Relaxed structures from a DFT study of N on O's site next to a vacancy of O in MgO (Fm-3m)

They can include metastable forms and reference structures, such as a clean host or a free molecule. Learned potentials proposed many of the starting structures, and made any amorphous part.

A periodic cell (Mg175NO173, charge -1), relaxed in r2SCAN:
349
Lattice="-14.7133 -6.3057 0 0 -6.3057 14.7133 2.1019 10.5095 12.6114" pbc="T T T"
Mg -12.61 -6.303 2.102
O -12.611 -4.202 2.101
Mg -10.509 -4.202 2.102
O -8.407 -4.202 2.101
Mg -8.407 -2.1 2.102
O -6.308 -2.101 2.101
Mg -4.207 -2.1 2.103
Mg -2.104 0.002 2.102
O 0 0.004 2.101
O -12.609 -6.3 4.205
Mg -10.508 -6.305 4.204
Mg -12.611 -4.203 4.204
O -10.508 -4.202 4.205
Mg -8.406 -4.203 4.204
O -6.309 -4.202 4.205
Mg -10.51 -2.1 4.205
O -8.407 -2.103 4.206
Mg -6.306 -2.1 4.205
O -4.215 -2.091 4.205
Mg -2.101 -2.106 4.203
O -6.307 0.001 4.205
Mg -4.206 0 4.204
O -2.104 0.005 4.205
Mg 0 -0.001 4.205
Mg -2.103 2.101 4.204
O -0.001 2.103 4.205
Mg -12.611 -6.307 6.306
O -10.507 -6.302 6.307
Mg -8.406 -6.305 6.306
O -12.611 -4.203 6.307
Mg -10.509 -4.203 6.307
O -8.407 -4.203 6.307
Mg -6.305 -4.203 6.307
O -4.215 -4.198 6.313
Mg -12.612 -2.101 6.307
O -10.509 -2.104 6.308
Mg -8.408 -2.101 6.306
O -6.309 -2.1 6.308
Mg -4.203 -2.102 6.305
O -2.108 -2.092 6.313
Mg 0 -2.102 6.309
Mg -10.511 0.002 6.305
O -8.406 -0.001 6.308
Mg -6.307 0.001 6.306
O -4.206 0.003 6.308
Mg -2.103 -0.001 6.306
O 0 0.006 6.309
O -6.304 2.102 6.308
Mg -4.205 2.102 6.306
O -2.104 2.103 6.307
Mg 0 2.102 6.307
O -0.002 4.201 6.308
Mg -12.612 -8.408 8.407
O -12.61 -6.303 8.409
Mg -10.509 -6.306 8.408
O -8.407 -6.305 8.408
Mg -6.305 -6.306 8.408
Mg -12.611 -4.204 8.409
O -10.508 -4.204 8.408
Mg -8.407 -4.203 8.409
O -6.309 -4.203 8.41
Mg -4.204 -4.205 8.407
O -2.108 -4.198 8.416
O -12.612 -2.104 8.409
Mg -10.51 -2.102 8.409
O -8.407 -2.102 8.408
Mg -6.306 -2.102 8.408
O -4.207 -2.099 8.41
Mg -2.102 -2.102 8.407
O -0.001 -2.092 8.417
Mg -12.612 -0.001 8.408
O -10.508 -0.001 8.409
Mg -8.408 0.001 8.407
O -6.305 0.001 8.408
Mg -4.204 0 8.407
O -2.104 0.003 8.409
Mg -0.001 0 8.409
O -8.405 2.102 8.409
Mg -6.306 2.102 8.407
O -4.205 2.103 8.408
Mg -2.103 2.102 8.408
O -0.001 2.102 8.408
Mg -4.205 4.204 8.408
O -2.104 4.203 8.407
Mg -0.001 4.203 8.409
O -0.002 6.304 8.409
O -12.61 -8.408 10.509
Mg -10.51 -8.407 10.509
Mg -12.612 -6.307 10.51
O -10.508 -6.307 10.507
Mg -8.408 -6.305 10.51
O -6.308 -6.306 10.511
Mg -4.205 -6.306 10.508
O -12.611 -4.207 10.506
Mg -10.509 -4.204 10.512
O -8.406 -4.205 10.507
Mg -6.306 -4.204 10.509
O -4.206 -4.203 10.511
Mg -2.103 -4.203 10.507
O -0.001 -4.201 10.51
Mg -12.612 -2.103 10.512
O -10.507 -2.103 10.506
Mg -8.407 -2.102 10.51
O -6.304 -2.101 10.507
Mg -4.204 -2.102 10.508
O -2.104 -2.1 10.511
Mg -0.001 -2.101 10.508
O -12.612 0.001 10.507
Mg -10.508 0 10.508
O -8.403 0.001 10.505
Mg -6.305 0 10.508
O -4.205 0.001 10.509
Mg -2.103 0 10.51
O -0.002 0 10.509
Mg -12.612 2.104 10.506
O -10.507 2.105 10.506
Mg -8.408 2.103 10.509
O -6.305 2.103 10.508
Mg -4.204 2.102 10.509
O -2.105 2.101 10.507
Mg -0.001 2.102 10.512
O -8.406 4.206 10.509
Mg -6.306 4.204 10.509
O -4.207 4.204 10.507
Mg -2.103 4.204 10.51
O -0.003 4.203 10.506
O -2.107 6.306 10.504
Mg -0.002 6.306 10.508
O -12.611 -10.508 12.61
Mg -12.612 -8.407 12.61
O -10.508 -8.41 12.61
Mg -8.408 -8.407 12.611
O -12.612 -6.316 12.602
Mg -10.511 -6.305 12.612
O -8.406 -6.308 12.609
Mg -6.307 -6.305 12.611
O -4.205 -6.305 12.61
Mg -2.102 -6.306 12.61
Mg -12.612 -4.207 12.613
O -10.504 -4.211 12.603
Mg -8.409 -4.203 12.612
O -6.304 -4.205 12.609
Mg -4.205 -4.204 12.61
O -2.104 -4.203 12.61
Mg -0.001 -4.203 12.609
O -12.612 -2.111 12.6
Mg -10.512 -2.101 12.616
O -8.396 -2.103 12.601
Mg -6.306 -2.102 12.61
O -4.205 -2.102 12.61
Mg -2.103 -2.101 12.611
O -0.002 -2.104 12.61
Mg -12.612 -0.002 12.614
O -10.494 0.005 12.595
Mg -8.405 -0.001 12.61
O -6.303 0.001 12.608
Mg -4.204 0 12.611
O -2.106 -0.002 12.609
Mg 0 0.001 12.612
O -12.612 2.12 12.594
Mg -10.511 2.1 12.613
O -8.403 2.106 12.608
Mg -6.305 2.103 12.611
O -4.207 2.101 12.609
Mg -2.102 2.103 12.612
O -0.007 2.095 12.603
O -10.508 4.209 12.608
Mg -8.408 4.205 12.611
O -6.305 4.206 12.61
Mg -4.204 4.204 12.61
O -2.114 4.203 12.601
Mg 0.001 4.205 12.617
Mg -6.306 6.307 12.611
O -4.208 6.307 12.608
Mg -2.105 6.305 12.61
O -0.016 6.31 12.594
O -2.106 8.41 12.608
Mg 0.002 8.406 12.613
Mg -12.611 -10.508 14.712
O -10.509 -10.508 14.712
O -12.612 -8.41 14.712
Mg -10.51 -8.406 14.713
O -8.407 -8.41 14.711
Mg -6.306 -8.407 14.713
Mg -12.612 -6.303 14.715
O -10.505 -6.315 14.708
Mg -8.409 -6.305 14.714
O -6.304 -6.307 14.711
Mg -4.205 -6.306 14.713
O -2.104 -6.301 14.71
Mg 0 -6.303 14.711
O -12.612 -4.242 14.678
Mg -10.512 -4.202 14.719
O -8.398 -4.211 14.708
Mg -6.308 -4.205 14.713
O -4.205 -4.204 14.712
Mg -2.103 -4.203 14.712
O -0.001 -4.203 14.712
O -10.466 -2.11 14.678
Mg -8.408 -2.104 14.715
O -6.303 -2.103 14.711
Mg -4.206 -2.102 14.713
O -2.105 -2.105 14.712
Mg -0.001 -2.101 14.713
Mg -10.498 -0.006 14.719
O -8.396 0.006 14.708
Mg -6.306 0 14.713
O -4.207 -0.002 14.712
Mg -2.103 0 14.715
O -0.007 -0.01 14.708
Mg -12.612 2.1 14.716
O -10.494 2.12 14.709
Mg -8.404 2.104 14.714
O -6.303 2.105 14.712
Mg -4.204 2.101 14.713
O -2.114 2.094 14.708
Mg 0.001 2.103 14.719
O -8.403 4.21 14.712
Mg -6.304 4.206 14.714
O -4.207 4.205 14.711
Mg -2.103 4.201 14.715
O -0.044 4.196 14.678
Mg -4.203 6.307 14.713
O -2.114 6.311 14.708
Mg -0.012 6.3 14.72
O -0.016 8.425 14.709
Mg -12.612 -2.125 14.759
Mg -12.612 -8.403 16.815
O -10.508 -8.41 16.815
O -12.612 -6.312 16.815
Mg -10.512 -6.302 16.816
O -8.4 -6.315 16.815
Mg -6.308 -6.305 16.815
O -4.208 -6.301 16.814
Mg -12.612 -4.158 16.816
O -10.476 -4.239 16.815
Mg -8.413 -4.202 16.815
O -6.305 -4.205 16.815
Mg -4.207 -4.204 16.815
O -2.104 -4.203 16.815
Mg 0 -4.203 16.815
N -12.612 -2.098 16.811
Mg -10.557 -2.098 16.812
O -8.401 -2.102 16.815
Mg -6.311 -2.102 16.816
O -4.207 -2.105 16.815
Mg -2.104 -2.102 16.815
O -0.002 -2.105 16.815
Mg -12.612 -0.045 16.838
O -10.466 0.036 16.823
Mg -8.407 -0.001 16.818
O -6.303 0.001 16.816
Mg -4.205 -0.001 16.816
O -2.112 -0.01 16.816
Mg 0.001 0.003 16.816
O -12.612 2.115 16.825
Mg -10.511 2.098 16.814
O -8.395 2.113 16.816
Mg -6.304 2.104 16.816
O -4.207 2.101 16.816
Mg -2.099 2.104 16.816
O -0.035 2.066 16.815
O -6.303 4.207 16.816
Mg -4.2 4.204 16.816
O -2.11 4.204 16.816
Mg 0.046 4.207 16.812
Mg -2.103 6.305 16.818
O -0.044 6.341 16.824
O -12.612 -8.41 18.919
Mg -12.612 -6.302 18.916
O -10.505 -6.314 18.923
Mg -8.41 -6.304 18.916
Mg -10.515 -4.197 18.911
O -8.401 -4.208 18.922
Mg -6.309 -4.204 18.917
O -4.205 -4.203 18.918
Mg -12.612 -2.102 18.871
Mg -8.412 -2.102 18.915
O -6.304 -2.102 18.919
Mg -4.206 -2.102 18.917
O -2.105 -2.105 18.919
Mg -0.001 -2.101 18.918
Mg -10.512 -0.005 18.915
O -8.397 0.006 18.924
Mg -6.307 0 18.918
O -4.206 -0.002 18.919
Mg -2.102 0.001 18.916
O -0.006 -0.009 18.922
O -10.503 2.112 18.924
Mg -8.408 2.102 18.916
O -6.303 2.104 18.919
Mg -4.203 2.102 18.917
O -2.111 2.097 18.922
Mg 0.004 2.108 18.911
O -4.207 4.204 18.919
Mg -2.098 4.204 18.915
Mg 0.001 6.301 18.916
O -12.612 -4.238 18.951
O -10.476 -2.101 18.952
O -12.612 0.036 18.954
O -0.035 4.204 18.952
O -12.612 -6.315 21.028
Mg -12.612 -4.202 21.015
O -10.505 -4.208 21.027
Mg -8.41 -4.202 21.018
O -12.612 -2.101 21.024
Mg -10.512 -2.102 21.014
O -8.398 -2.102 21.028
Mg -6.307 -2.102 21.019
O -4.205 -2.103 21.02
Mg -2.103 -2.102 21.019
Mg -12.612 -0.001 21.015
O -10.504 0.005 21.027
Mg -8.408 -0.001 21.018
O -6.303 0.001 21.022
Mg -4.204 0 21.019
O -2.105 -0.003 21.021
Mg 0.001 0.001 21.018
O -8.404 2.104 21.021
Mg -6.306 2.102 21.019
O -4.206 2.101 21.021
Mg -2.101 2.103 21.018
O -0.006 2.097 21.027
O -2.112 4.204 21.028
Mg 0.001 4.204 21.015
O -12.612 -4.204 23.122
Mg -10.51 -4.203 23.119
Mg -12.612 -2.101 23.115
O -10.508 -2.101 23.122
Mg -8.408 -2.101 23.119
O -6.304 -2.102 23.123
Mg -10.51 0.001 23.118
O -8.405 0.001 23.123
Mg -6.306 0 23.12
O -4.205 0 23.121
Mg -2.103 0 23.12
O -6.305 2.102 23.121
Mg -4.204 2.102 23.12
O -2.105 2.101 23.122
Mg -0.001 2.102 23.119
O -0.002 4.205 23.122
O -12.612 -2.097 25.218
Mg -10.51 -2.101 25.221
Mg -8.408 0.001 25.222
O -6.306 0 25.222
Mg -4.205 0 25.222
O -4.205 2.102 25.221
Mg -2.102 2.102 25.222
O -0.003 2.104 25.219
